Relaxed surfaces of BSe (R3m)

Miller indices refer to the conventional cell with roughly a = 3.2 Å, c = 20.6 Å. A slab's termination, or an adsorbate's site, needn't be the most stable one. Unless it was free, the lattice is the bulk crystal's, which may come from another functional.

A (0001) slab (4 B and 4 Se atoms), relaxed in r2SCAN+rVV10 with the first 4 atoms held:
8
Lattice="3.2374 0 0 -1.6187 2.8036 0 0 0 24.6573" pbc="T T F"
B 1.619 0.935 9.595
Se 0 0 10.531
Se 0 1.869 14.126
B 0 0 15.062
Se 0 0 6.954
B 1.619 0.935 7.887
B 0 0 16.771
Se 0 1.869 17.704

A (11-20) slab (14 B and 14 Se atoms), relaxed in r2SCAN+rVV10:
28
Lattice="5.6073 0 0 1.8691 7.1761 0 0 0 23.6121" pbc="T T F"
Se 1.819 1.897 6.901
Se 3.706 5.265 6.92
B 0.327 0.823 7.463
B 2.198 6.326 7.47
B 2.732 0.864 8.486
Se 4.586 1.849 8.535
B 4.605 6.322 8.491
Se 6.453 5.324 8.553
B 5.569 0.866 10.187
Se 1.832 1.788 10.176
Se 3.703 5.404 10.181
B 1.831 6.321 10.19
B 2.751 0.865 11.806
Se 4.625 1.799 11.806
Se 6.494 5.391 11.806
B 4.621 6.329 11.806
B 5.569 0.866 13.425
Se 1.832 1.788 13.436
Se 3.703 5.404 13.431
B 1.831 6.321 13.422
B 2.732 0.864 15.126
Se 4.586 1.849 15.077
Se 6.453 5.324 15.059
B 4.605 6.322 15.121
B 0.327 0.823 16.149
B 2.198 6.326 16.142
Se 1.819 1.897 16.711
Se 3.706 5.265 16.692

A (1 0 -1 10) slab (14 B and 14 Se atoms), relaxed in r2SCAN+rVV10 with the first 10 atoms held:
28
Lattice="3.2374 0 0 0 11.7828 0 0 0 25.6737" pbc="T T F"
B 1.619 1.185 10.538
Se 1.619 9.874 11.498
B 1.619 0.144 11.894
Se 1.619 4.72 12.073
B 0 3.408 12.246
Se 0 0.315 13.205
B 0 2.368 13.601
Se 0 6.943 13.78
B 1.619 5.632 13.953
Se 1.619 2.539 14.913
Se 1.619 6.649 6.819
Se 0 9.823 6.899
B 1.619 8.649 7.313
B 1.619 7.66 8.606
Se 1.619 0.26 8.665
B 0 10.723 8.818
Se 0 7.583 9.845
B 0 9.673 10.188
Se 0 2.499 10.366
B 1.619 4.59 15.315
B 0 7.831 15.626
Se 1.619 9.186 15.674
Se 0 4.757 16.644
B 0 6.794 16.999
B 1.619 9.167 17.686
Se 1.619 7.244 18.28
B 1.619 10.543 18.604
Se 0 11.519 19.204

A (01-18) slab (14 B and 14 Se atoms), relaxed in r2SCAN+rVV10 with the first 9 atoms held:
28
Lattice="3.2374 0 0 0 10.363 0 0 0 26.8097" pbc="T T F"
Se 1.619 9.156 11.475
B 1.619 7.159 12.094
Se 1.619 2.63 12.774
B 0 3.953 12.803
Se 0 7.133 13.417
B 0 5.136 14.035
Se 0 0.608 14.716
B 1.619 1.93 14.744
Se 1.619 5.11 15.358
Se 1.619 1.484 6.469
Se 0 8.701 6.896
B 1.619 9.913 7.178
B 1.619 0.674 8.356
Se 1.619 6.687 8.895
B 0 8.016 8.902
Se 0 0.885 9.579
B 0 9.208 10.15
Se 0 4.655 10.833
B 1.619 5.98 10.859
B 1.619 3.116 15.983
B 0 10.298 16.652
Se 1.619 8.958 16.852
Se 0 3.102 17.322
B 0 1.118 17.902
B 1.619 9.199 18.851
Se 1.619 0.813 19.226
B 1.619 7.935 19.917
Se 0 7.033 20.625
